Relaxed point defects in NaK3Sn4O6 (R3)

Each is one defect in a periodic cell, named by the atoms that it adds and removes. Nearby atoms may have rearranged, and its site needn't be the most stable one. Unless it was free, the lattice is the bulk crystal's, which may come from another functional.

Na in place of one O atom (K12Na5O23Sn16, charge +3), loosely relaxed in r2SCAN+rVV10:
56
Lattice="11.5171 0 0 5.7586 -9.9741 0 5.7586 -3.3247 -9.4286" pbc="T T T"
Sn 17.299 -13.231 -9.361
Sn 14.355 -8.298 -9.323
O 7.207 -3.972 -8.675
Na 11.502 -6.442 -8.582
O 15.871 -3.977 -8.538
K 14.512 -11.639 -8.314
K 20.201 -11.515 -8.288
O 10.169 -8.902 -8.206
K 17.173 -6.679 -8.173
O 14.248 -6.593 -8.169
O 10.162 -4.167 -8.088
Na 5.886 -2.695 -7.252
Sn 8.454 -4.807 -7.173
Sn 17.287 -10.003 -7.14
Sn 14.538 -4.875 -7.114
Sn 11.526 -9.506 -6.887
O 10.403 -10.993 -6.037
O 18.751 -10.945 -6.016
O 15.747 -10.789 -6.015
O 17.366 -8.307 -5.981
O 7.915 -3.174 -5.981
K 8.54 -8.335 -5.88
K 14.561 -8.184 -5.84
O 16.045 -5.528 -5.824
K 11.465 -3.283 -5.836
Na 5.83 -3.794 -5.081
Sn 8.732 -11.622 -4.801
Sn 14.33 -11.556 -4.756
Sn 17.303 -6.769 -4.662
Sn 11.502 -6.68 -4.713
Na 17.266 -10.039 -4.094
O 9.887 -7.348 -3.683
O 12.917 -7.657 -3.639
O 11.684 -4.931 -3.641
O 8.546 -10.023 -3.539
O 15.95 -7.715 -3.455
K 14.398 -5.137 -3.512
K 8.687 -4.933 -3.477
O 10.012 -2.415 -3.516
K 11.422 -9.957 -3.391
Sn 8.653 -8.328 -2.378
Sn 11.395 -3.376 -2.353
Sn 14.34 -8.326 -2.323
Sn 5.756 -3.293 -2.237
Na 11.486 -6.65 -1.518
O 4.136 -4.061 -1.29
K 5.598 -6.576 -1.173
O 7.146 -4.326 -1.172
K 8.519 -1.809 -1.173
K 3.087 -1.566 -1.231
O 10.24 -8.85 -1.138
O 14.17 -6.66 -1.109
O 10.201 -4.452 -1.091
O 5.845 -1.623 -1.09
Sn 11.49 -0.427 -0.599
Sn 14.341 -4.946 -0.019

Na in place of one O atom (K12Na5O23Sn16, charge -1), loosely relaxed in r2SCAN+rVV10:
56
Lattice="11.5171 0 0 5.7586 -9.9741 0 5.7586 -3.3247 -9.4286" pbc="T T T"
Sn 17.309 -13.234 -9.38
Sn 14.476 -8.295 -9.395
Sn 20.1 -8.28 -9.385
O 7.202 -4.096 -8.645
Na 11.516 -6.604 -8.541
K 14.421 -11.647 -8.358
O 15.78 -3.985 -8.424
K 20.321 -11.514 -8.263
K 17.18 -6.482 -8.293
O 14.26 -6.647 -8.158
O 10.101 -8.923 -8.138
O 10.165 -4.15 -8.128
Na 5.976 -2.62 -7.386
Sn 17.307 -9.982 -7.161
Sn 8.456 -4.842 -7.196
Sn 14.479 -4.886 -7.106
Sn 11.533 -9.669 -6.773
O 15.739 -10.752 -6.054
O 18.751 -10.93 -6.01
O 17.361 -8.247 -6.044
O 7.945 -3.227 -5.951
O 10.383 -11.348 -5.943
K 8.611 -8.344 -5.878
K 14.515 -8.211 -5.86
K 11.45 -3.334 -5.856
O 15.989 -5.493 -5.761
Na 5.639 -3.545 -5.184
Sn 11.554 -6.715 -4.879
Sn 14.342 -11.579 -4.779
Sn 5.807 -6.707 -4.7
Sn 2.92 -1.708 -4.748
Na 17.239 -10.094 -4.038
O 9.951 -7.345 -3.698
O 8.577 -10.005 -3.56
O 12.954 -7.624 -3.619
O 11.608 -5.001 -3.639
O 10.073 -2.452 -3.646
O 15.989 -7.661 -3.478
K 14.345 -5.141 -3.469
K 8.802 -4.9 -3.529
K 11.438 -9.908 -3.421
Sn 8.681 -8.286 -2.423
Sn 11.581 -3.29 -2.435
Sn 14.405 -8.311 -2.322
Sn 5.768 -3.31 -2.233
Na 11.562 -6.57 -1.773
O 10.236 -8.868 -1.154
O 7.202 -4.318 -1.204
O 4.192 -4.045 -1.193
K 8.636 -1.846 -1.183
K 2.987 -1.563 -1.244
O 14.141 -6.641 -1.114
O 10.261 -4.251 -1.123
O 5.901 -1.619 -1.119
K 5.643 -6.563 -1.01
Sn 17.148 -10.11 -0.586

Na in place of one O atom (K12Na5O23Sn16, charge +2, atomic moments summing to 0.5 μB), loosely relaxed in r2SCAN+rVV10:
56
Lattice="11.5171 0 0 5.7586 -9.9741 0 5.7586 -3.3247 -9.4286" pbc="T T T"
Sn 17.319 -13.21 -9.352
Sn 20.069 -8.343 -9.355
Sn 14.451 -8.314 -9.338
O 7.205 -4.177 -8.68
O 15.797 -4.041 -8.653
Na 11.63 -6.473 -8.49
K 14.436 -11.688 -8.315
K 20.174 -11.584 -8.288
K 17.199 -6.602 -8.264
O 9.974 -9.178 -8.088
O 14.265 -6.633 -8.137
O 10.171 -4.116 -8.089
Sn 17.268 -9.943 -7.159
Sn 8.513 -4.858 -7.163
Sn 14.536 -4.867 -7.159
Na 5.815 -3.2 -7.194
Sn 11.469 -10.016 -7.026
O 10.374 -11.426 -5.954
O 18.721 -10.858 -5.995
O 15.709 -10.712 -6.014
O 17.325 -8.216 -6.027
O 7.949 -3.24 -5.959
K 14.47 -8.196 -5.873
O 16.168 -5.278 -5.901
K 11.449 -3.233 -5.857
K 8.592 -8.341 -5.844
Na 5.693 -3.348 -4.939
Sn 14.309 -11.574 -4.786
Sn 11.509 -6.619 -4.762
Sn 5.807 -6.623 -4.747
Sn 14.368 -1.675 -4.742
Na 17.096 -9.879 -4.139
O 12.905 -7.618 -3.654
O 11.711 -4.869 -3.674
O 8.733 -9.994 -3.569
O 9.936 -7.273 -3.633
O 10.01 -2.388 -3.559
O 15.922 -7.538 -3.539
K 14.402 -5.089 -3.466
K 8.696 -4.891 -3.49
K 11.458 -9.925 -3.419
Sn 8.694 -8.311 -2.392
Sn 14.365 -8.272 -2.383
Sn 11.454 -3.296 -2.399
Sn 5.749 -3.333 -2.118
Na 11.507 -6.627 -1.623
K 5.608 -6.594 -1.155
K 8.57 -1.821 -1.218
K 3.097 -1.583 -1.22
O 10.259 -8.842 -1.133
O 14.123 -6.656 -1.133
O 7.176 -4.356 -1.12
O 10.226 -4.354 -1.13
O 4.2 -4.077 -1.057
O 5.897 -1.627 -1.038
Sn 11.52 -0.241 -0.567

Na in place of one Sn atom (K12Na5O24Sn15, charge -1), loosely relaxed in r2SCAN+rVV10:
56
Lattice="11.5171 0 0 5.7586 -9.9741 0 5.7586 -3.3247 -9.4286" pbc="T T T"
Sn 17.317 -13.239 -9.404
Sn 14.429 -8.367 -9.386
Sn 20.088 -8.311 -9.394
Na 11.522 -6.657 -9.073
O 11.657 -11.6 -8.373
O 7.163 -4.309 -8.385
O 15.72 -4.05 -8.392
K 14.417 -11.757 -8.206
K 20.252 -11.55 -8.216
K 17.161 -6.608 -8.209
O 10.106 -9.023 -8.132
O 14.29 -6.683 -8.145
O 10.173 -4.218 -8.143
Sn 11.527 -10.029 -7.061
Sn 17.274 -9.967 -7.081
Sn 8.605 -4.961 -7.064
Sn 14.426 -4.961 -7.074
Na 5.755 -3.327 -6.473
O 18.72 -10.938 -5.963
O 15.711 -10.716 -5.941
K 8.649 -8.435 -5.86
K 14.5 -8.231 -5.863
O 17.404 -8.24 -5.946
K 11.406 -3.272 -5.856
O 10.277 -11.118 -5.781
O 16.002 -5.482 -5.792
O 8.298 -3.337 -5.795
Sn 11.519 -6.642 -4.768
Sn 5.785 -6.638 -4.676
Sn 8.632 -1.65 -4.664
Sn 14.378 -1.672 -4.664
Na 17.279 -9.964 -3.937
O 12.928 -7.668 -3.672
O 9.931 -7.364 -3.671
O 11.685 -4.924 -3.66
O 8.435 -9.988 -3.455
K 11.378 -9.914 -3.459
O 15.957 -7.626 -3.455
K 14.414 -5.135 -3.457
K 8.766 -4.891 -3.458
O 10.175 -2.297 -3.44
Na 5.766 -3.327 -2.356
Sn 8.639 -8.259 -2.342
Sn 14.352 -8.319 -2.336
Sn 11.571 -3.364 -2.335
Na 11.516 -6.64 -1.538
O 5.9 -1.453 -1.256
O 7.308 -4.388 -1.247
O 4.08 -4.139 -1.24
O 10.195 -8.772 -1.089
O 14.021 -6.713 -1.1
K 5.62 -6.491 -1.137
O 10.334 -4.444 -1.087
K 8.57 -1.864 -1.143
K 3.093 -1.617 -1.146
Sn 17.278 -9.969 -0.1

Sn in place of one O atom (K12Na4O23Sn17, charge +2), loosely relaxed in r2SCAN+rVV10:
56
Lattice="11.5171 0 0 5.7586 -9.9741 0 5.7586 -3.3247 -9.4286" pbc="T T T"
Sn 14.503 -8.374 -9.317
Na 11.689 -6.781 -8.539
O 7.313 -4.297 -8.451
O 11.535 -11.603 -8.358
O 15.702 -4.139 -8.404
K 20.133 -11.465 -8.314
O 10.321 -8.787 -8.251
K 14.395 -11.811 -8.213
O 14.076 -6.733 -8.164
K 17.159 -6.56 -8.166
O 10.331 -4.444 -8.208
Sn 8.697 -5.238 -7.316
Sn 11.565 -9.965 -7.098
Sn 17.243 -9.945 -7.069
Sn 14.291 -5.016 -7.118
Na 4.767 -2.869 -6.676
O 18.655 -10.961 -6.025
O 15.665 -10.821 -6.027
O 10.077 -10.764 -5.899
K 8.675 -8.416 -5.866
K 14.479 -8.272 -5.851
O 17.46 -8.236 -5.929
O 15.682 -5.779 -5.822
K 11.433 -3.299 -5.832
Sn 6.892 -3.612 -5.102
Sn 17.216 -6.587 -4.777
Sn 20.087 -11.553 -4.71
Sn 11.586 -6.639 -4.741
Sn 14.638 -11.457 -4.406
Na 17.437 -9.825 -3.77
K 11.426 -9.912 -3.569
O 13.003 -7.622 -3.626
O 10.056 -7.469 -3.646
O 11.668 -4.922 -3.589
O 8.314 -9.949 -3.467
K 14.411 -5.077 -3.548
O 16.111 -7.617 -3.406
O 10.504 -2.05 -3.331
K 9.013 -5.1 -3.196
Sn 14.459 -8.281 -2.363
Sn 8.696 -8.285 -2.337
Sn 5.983 -3.396 -2.304
Sn 11.711 -3.364 -2.248
Na 11.692 -6.698 -1.586
O 4.282 -4.077 -1.487
O 5.999 -1.598 -1.422
K 3.088 -1.572 -1.273
O 7.258 -4.431 -1.161
O 10.179 -9.002 -1.096
K 5.714 -6.649 -1.127
O 14.169 -6.629 -1.093
K 8.744 -1.844 -1.094
O 10.304 -4.258 -1.011
Sn 3.024 -4.877 -0.056
Sn 5.846 -0.063 -0.052
Sn 11.533 -0.023 -0.065

Sn in place of one O atom (K12Na4O23Sn17, charge +4), loosely relaxed in r2SCAN+rVV10:
56
Lattice="11.5171 0 0 5.7586 -9.9741 0 5.7586 -3.3247 -9.4286" pbc="T T T"
Sn 14.462 -8.361 -9.394
Sn 5.829 -3.4 -9.244
Na 11.787 -6.812 -8.738
K 20.176 -11.47 -8.261
O 10.299 -4.477 -8.328
O 15.652 -4.034 -8.305
K 14.465 -11.81 -8.237
O 11.639 -11.668 -8.152
O 10.28 -8.849 -8.222
O 14.148 -6.717 -8.197
K 17.078 -6.627 -8.195
O 7.157 -4.389 -7.793
Sn 8.981 -5.661 -7.467
Sn 17.244 -9.923 -7.088
Sn 14.242 -5 -7.118
Sn 11.545 -9.957 -7.007
Na 4.812 -2.976 -6.358
O 18.624 -10.941 -6.018
O 15.659 -10.764 -6.028
K 14.468 -8.197 -5.908
O 17.42 -8.226 -5.922
K 11.388 -3.282 -5.888
O 10.093 -10.816 -5.815
K 8.653 -8.491 -5.798
O 15.772 -5.57 -5.827
Sn 7.36 -4.184 -5.679
Sn 11.565 -6.617 -4.757
Sn 17.195 -6.571 -4.818
Sn 20.029 -11.543 -4.676
Sn 14.567 -11.32 -4.445
Na 17.446 -9.748 -3.843
O 13.038 -7.586 -3.686
O 10.039 -7.419 -3.651
K 11.405 -9.865 -3.556
O 11.67 -4.899 -3.634
O 8.266 -9.918 -3.459
K 14.398 -5.011 -3.536
O 16.152 -7.491 -3.365
O 10.276 -2.234 -3.403
K 8.989 -5.015 -3.21
Sn 14.447 -8.154 -2.358
Sn 5.891 -3.363 -2.437
Sn 8.692 -8.245 -2.345
Sn 11.652 -3.359 -2.3
Na 11.595 -6.63 -1.55
O 6.038 -1.576 -1.483
O 4.246 -4.013 -1.411
O 7.245 -4.36 -1.273
K 3.062 -1.529 -1.32
O 10.166 -8.987 -1.112
K 5.767 -6.656 -1.053
K 8.752 -1.811 -1.089
O 14.069 -6.56 -1.044
O 10.324 -4.33 -1.04
Sn 5.853 -0.064 -0.123
Sn 3.061 -4.865 -0.038

Sn in place of one O atom (K12Na4O23Sn17, charge -2), loosely relaxed in r2SCAN+rVV10:
56
Lattice="11.5171 0 0 5.7586 -9.9741 0 5.7586 -3.3247 -9.4286" pbc="T T T"
Sn 14.376 -8.286 -9.383
Sn 8.602 -8.299 -9.295
Na 11.439 -6.75 -8.691
O 7.226 -4.397 -8.592
O 11.52 -11.631 -8.412
O 15.644 -4.134 -8.38
K 14.371 -11.8 -8.251
K 20.199 -11.531 -8.277
O 13.963 -6.687 -8.158
K 17.17 -6.567 -8.151
O 10.286 -4.413 -8.232
O 10.198 -8.985 -8.122
Sn 17.317 -9.886 -7.171
Sn 8.589 -5.057 -7.097
Sn 14.257 -4.989 -7.083
Sn 11.556 -10.114 -7.017
Na 5.022 -3.209 -6.463
O 15.737 -10.722 -6.243
O 18.679 -10.936 -6.052
O 10.067 -10.996 -5.859
K 8.665 -8.464 -5.869
O 17.389 -8.25 -5.904
K 14.524 -8.185 -5.847
O 15.758 -5.658 -5.804
K 11.317 -3.251 -5.827
Sn 7.469 -3.163 -5.227
Sn 11.578 -6.675 -4.732
Sn 5.767 -6.568 -4.692
Sn 14.27 -1.692 -4.702
Sn 14.82 -11.106 -4.41
Na 17.501 -9.756 -3.846
O 10.022 -7.546 -3.697
K 11.476 -10.042 -3.58
O 12.954 -7.681 -3.58
O 11.604 -4.989 -3.544
O 8.362 -10.032 -3.45
O 15.997 -7.566 -3.368
K 14.416 -5.144 -3.398
O 10.772 -1.956 -3.418
K 8.879 -5.174 -3.213
Sn 5.719 -3.429 -2.439
Sn 14.434 -8.369 -2.294
Sn 8.705 -8.346 -2.339
Sn 11.707 -3.362 -2.261
Na 11.735 -6.807 -1.578
O 5.964 -1.638 -1.39
O 7.141 -4.395 -1.249
K 8.661 -1.836 -1.201
K 3.089 -1.633 -1.172
O 10.241 -8.974 -1.12
K 5.587 -6.596 -1.079
O 14.083 -6.632 -1.087
O 4.201 -4.07 -1.067
O 10.17 -4.104 -1.042
Sn 11.477 -0.05 -0.099
Sn 5.853 -0.105 -0.019

Sn in place of one O atom (K12Na4O23Sn17, charge +1, atomic moments summing to 0.6 μB), loosely relaxed in r2SCAN+rVV10:
56
Lattice="11.5171 0 0 5.7586 -9.9741 0 5.7586 -3.3247 -9.4286" pbc="T T T"
Sn 14.482 -8.369 -9.344
Na 11.657 -6.75 -8.568
O 11.5 -11.606 -8.379
O 7.287 -4.295 -8.435
O 15.681 -4.139 -8.394
K 20.141 -11.464 -8.318
O 10.329 -8.792 -8.266
K 14.372 -11.815 -8.229
O 14.062 -6.73 -8.179
K 17.169 -6.583 -8.162
O 10.278 -4.422 -8.174
Sn 8.642 -5.181 -7.2
Sn 11.554 -9.988 -7.096
Sn 17.244 -9.984 -7.116
Sn 14.308 -5.036 -7.091
Na 4.796 -2.927 -6.632
O 15.671 -10.858 -6.105
O 18.642 -10.988 -6.019
O 17.384 -8.304 -5.957
O 10.038 -10.769 -5.923
K 8.646 -8.432 -5.888
K 14.496 -8.254 -5.856
O 15.758 -5.762 -5.823
K 11.384 -3.301 -5.803
Sn 7.034 -3.236 -5.083
Sn 20.081 -11.57 -4.712
Sn 11.587 -6.668 -4.74
Sn 17.267 -6.657 -4.744
Sn 14.733 -11.233 -4.332
Na 17.47 -9.807 -3.774
O 10.041 -7.494 -3.664
K 11.43 -9.952 -3.552
O 12.985 -7.655 -3.607
O 11.66 -4.957 -3.582
O 8.323 -9.968 -3.457
K 14.432 -5.119 -3.549
O 16.054 -7.669 -3.409
K 8.968 -5.109 -3.262
O 10.599 -2.043 -3.344
Sn 6.004 -3.368 -2.376
Sn 8.704 -8.3 -2.33
Sn 14.438 -8.321 -2.322
Sn 11.73 -3.388 -2.248
Na 11.703 -6.695 -1.584
O 4.314 -4.073 -1.52
O 5.998 -1.627 -1.352
K 5.694 -6.653 -1.154
O 7.253 -4.437 -1.21
K 3.087 -1.583 -1.234
O 10.202 -9.012 -1.097
O 14.161 -6.595 -1.107
K 8.75 -1.848 -1.102
O 10.28 -4.255 -1.031
Sn 3.033 -4.863 -0.075
Sn 11.515 -0.033 -0.062
Sn 5.838 -0.072 -0.001

Sn in place of one O atom (K12Na4O23Sn17, charge +3, atomic moments summing to 0.6 μB), loosely relaxed in r2SCAN+rVV10:
56
Lattice="11.5171 0 0 5.7586 -9.9741 0 5.7586 -3.3247 -9.4286" pbc="T T T"
Sn 14.454 -8.38 -9.409
Sn 5.828 -3.391 -9.278
Na 11.756 -6.825 -8.751
K 20.17 -11.471 -8.271
O 10.378 -4.411 -8.279
O 15.678 -4.076 -8.312
K 14.483 -11.783 -8.238
O 11.61 -11.677 -8.157
O 10.296 -8.871 -8.22
O 14.144 -6.739 -8.202
K 17.116 -6.628 -8.194
O 7.265 -4.357 -7.904
Sn 9.024 -5.586 -7.43
Sn 17.246 -9.927 -7.094
Sn 14.248 -5.033 -7.12
Sn 11.549 -9.97 -7.002
Na 4.695 -2.959 -6.372
O 18.629 -10.934 -6.003
O 15.663 -10.738 -5.995
K 14.472 -8.214 -5.902
O 17.425 -8.221 -5.948
K 11.431 -3.278 -5.87
O 10.078 -10.799 -5.799
K 8.65 -8.471 -5.816
O 15.751 -5.621 -5.817
Sn 7.19 -4.051 -5.742
Sn 11.566 -6.616 -4.754
Sn 17.241 -6.562 -4.811
Sn 20.024 -11.527 -4.644
Sn 14.559 -11.379 -4.447
Na 17.417 -9.746 -3.849
O 13.021 -7.599 -3.675
O 10.029 -7.413 -3.651
O 11.68 -4.904 -3.619
K 11.406 -9.885 -3.548
K 14.415 -5.027 -3.509
O 8.248 -9.904 -3.438
O 16.137 -7.536 -3.407
O 10.321 -2.204 -3.393
K 8.958 -4.986 -3.269
Sn 14.453 -8.214 -2.378
Sn 5.871 -3.367 -2.439
Sn 8.683 -8.228 -2.333
Sn 11.668 -3.359 -2.283
Na 11.624 -6.614 -1.556
O 4.261 -4.029 -1.352
O 6.01 -1.59 -1.444
O 7.241 -4.352 -1.267
K 3.069 -1.532 -1.272
O 10.165 -8.982 -1.109
K 5.733 -6.653 -1.068
O 14.125 -6.617 -1.077
O 10.316 -4.341 -1.053
K 8.742 -1.834 -1.089
Sn 11.654 -10.005 -0.131
Sn 3.02 -4.895 -0.011

Sn in place of one O atom (K12Na4O23Sn17, charge -1, atomic moments summing to 0.6 μB), loosely relaxed in r2SCAN+rVV10:
56
Lattice="11.5171 0 0 5.7586 -9.9741 0 5.7586 -3.3247 -9.4286" pbc="T T T"
Sn 14.391 -8.315 -9.407
Sn 8.608 -8.286 -9.312
Na 11.445 -6.754 -8.658
O 7.216 -4.399 -8.545
O 11.512 -11.651 -8.391
O 15.627 -4.151 -8.392
K 14.376 -11.809 -8.296
K 20.18 -11.534 -8.276
O 13.97 -6.718 -8.179
K 17.156 -6.597 -8.16
O 10.253 -4.408 -8.211
O 10.201 -8.971 -8.136
Sn 17.295 -9.919 -7.146
Sn 8.582 -5.069 -7.096
Sn 14.237 -5.017 -7.102
Sn 11.539 -10.11 -7.03
Na 4.942 -3.226 -6.467
O 15.715 -10.81 -6.239
O 18.669 -10.951 -6.029
O 10.068 -10.987 -5.86
K 8.661 -8.462 -5.865
O 17.358 -8.292 -5.878
K 14.504 -8.203 -5.869
O 15.754 -5.665 -5.826
K 11.339 -3.268 -5.821
Sn 7.44 -3.026 -5.308
Sn 11.588 -6.679 -4.737
Sn 5.753 -6.583 -4.722
Sn 14.278 -1.677 -4.691
Sn 14.921 -11.068 -4.339
Na 17.551 -9.738 -3.773
O 10.028 -7.506 -3.677
K 11.471 -10.024 -3.568
O 12.975 -7.682 -3.592
O 11.615 -4.978 -3.575
O 8.388 -10.012 -3.449
O 16.019 -7.529 -3.358
K 14.418 -5.135 -3.426
O 10.798 -1.973 -3.372
K 8.882 -5.108 -3.309
Sn 5.729 -3.425 -2.391
Sn 8.717 -8.325 -2.333
Sn 14.446 -8.339 -2.286
Sn 11.738 -3.402 -2.238
Na 11.713 -6.826 -1.587
O 5.94 -1.638 -1.372
O 7.176 -4.397 -1.287
K 8.658 -1.841 -1.181
K 3.059 -1.615 -1.163
O 10.252 -8.955 -1.11
K 5.621 -6.607 -1.074
O 14.075 -6.61 -1.089
O 4.202 -4.057 -1.112
O 10.17 -4.134 -1.073
Sn 11.468 -0.063 -0.088
Sn 5.839 -0.108 -0.001

Sn in place of one K atom (K11Na4O24Sn17, charge +1), loosely relaxed in r2SCAN+rVV10:
56
Lattice="11.5171 0 0 5.7586 -9.9741 0 5.7586 -3.3247 -9.4286" pbc="T T T"
Sn 8.702 -8.282 -9.366
Sn 14.361 -8.309 -9.396
Na 11.567 -6.702 -8.669
O 15.742 -4.098 -8.363
O 11.701 -11.634 -8.286
K 20.305 -11.57 -8.265
O 10.357 -8.943 -8.322
O 7.197 -4.346 -8.346
K 14.458 -11.754 -8.186
O 14.117 -6.669 -8.161
K 17.206 -6.623 -8.183
O 10.224 -4.344 -8.188
Sn 11.561 -10.002 -7.051
Sn 17.31 -9.902 -7.042
Sn 8.641 -4.985 -7.032
Sn 14.44 -4.979 -7.049
Na 5.867 -3.29 -6.342
O 18.771 -11.009 -6.116
O 15.773 -10.626 -5.91
O 15.966 -5.735 -5.855
K 11.387 -3.27 -5.861
O 10.195 -11.023 -5.814
K 14.43 -8.207 -5.824
O 8.445 -3.295 -5.834
O 17.807 -8.337 -5.668
Sn 8.545 -8.542 -5.584
Sn 11.461 -6.635 -4.792
Sn 14.41 -11.584 -4.678
Sn 14.354 -1.715 -4.724
Sn 5.77 -6.615 -4.571
O 9.7 -7.437 -3.882
Na 17.125 -9.927 -3.832
O 8.322 -9.797 -3.759
O 12.807 -7.63 -3.591
O 11.533 -4.97 -3.612
K 11.402 -9.962 -3.522
O 15.906 -7.685 -3.466
K 14.357 -5.127 -3.492
K 8.716 -4.848 -3.494
O 10.194 -2.224 -3.43
Sn 5.753 -3.333 -2.404
Sn 8.593 -8.252 -2.304
Sn 14.292 -8.294 -2.313
Sn 11.529 -3.353 -2.341
Na 11.643 -6.52 -1.524
O 7.161 -4.314 -1.268
O 4.158 -4.061 -1.337
O 5.883 -1.608 -1.289
O 10.157 -8.959 -1.2
K 5.637 -6.631 -1.134
O 14.079 -6.638 -1.097
O 10.223 -4.337 -1.074
K 8.646 -1.793 -1.128
K 2.982 -1.605 -1.141
Sn 0.036 -0.012 -0.026
Sn 5.775 -0.028 -0.013

Sn in place of one Na atom (K12Na3O24Sn17, charge +1), loosely relaxed in r2SCAN+rVV10:
56
Lattice="11.5171 0 0 5.7586 -9.9741 0 5.7586 -3.3247 -9.4286" pbc="T T T"
Sn 14.336 -8.287 -9.418
Na 11.481 -6.593 -8.752
O 7.17 -4.261 -8.363
O 14.118 -6.581 -8.267
K 14.499 -11.753 -8.214
K 20.179 -11.497 -8.237
O 10.148 -8.963 -8.206
K 17.124 -6.593 -8.178
O 10.24 -4.422 -8.243
O 11.728 -11.673 -8.123
O 15.824 -3.924 -8.06
Sn 17.258 -9.935 -7.103
Sn 8.655 -5.014 -7.081
Sn 11.528 -9.871 -7.046
Sn 14.272 -4.989 -7.018
Sn 5.612 -3.115 -6.399
O 18.69 -10.933 -6.003
O 15.708 -10.654 -5.964
O 17.417 -8.238 -5.974
O 10.224 -11.092 -5.884
K 8.611 -8.416 -5.851
K 14.465 -8.238 -5.855
O 8.674 -3.368 -5.874
K 11.407 -3.259 -5.866
O 15.701 -5.763 -5.774
Sn 17.22 -6.658 -4.691
Sn 11.499 -6.627 -4.745
Sn 8.66 -1.675 -4.725
Sn 14.312 -1.665 -4.682
Na 17.207 -9.93 -3.985
O 12.906 -7.637 -3.636
O 9.922 -7.374 -3.647
O 11.627 -4.918 -3.618
O 8.427 -9.994 -3.477
K 11.388 -9.93 -3.506
K 14.371 -5.111 -3.463
K 8.716 -4.901 -3.526
O 15.983 -7.737 -3.422
O 10.181 -2.206 -3.422
Sn 5.734 -3.323 -2.42
Sn 8.642 -8.292 -2.341
Sn 14.334 -8.321 -2.329
Sn 11.524 -3.334 -2.333
Na 11.507 -6.646 -1.592
O 7.161 -4.322 -1.321
O 4.187 -4.053 -1.26
O 5.906 -1.597 -1.323
K 5.616 -6.585 -1.151
K 8.634 -1.776 -1.161
K 2.996 -1.58 -1.161
O 10.192 -8.901 -1.106
O 14.131 -6.658 -1.116
O 10.202 -4.333 -1.089
Sn 17.276 -9.944 -0.049
Sn 14.362 -4.949 -0.002
Sn 5.797 -0.034 -0.015
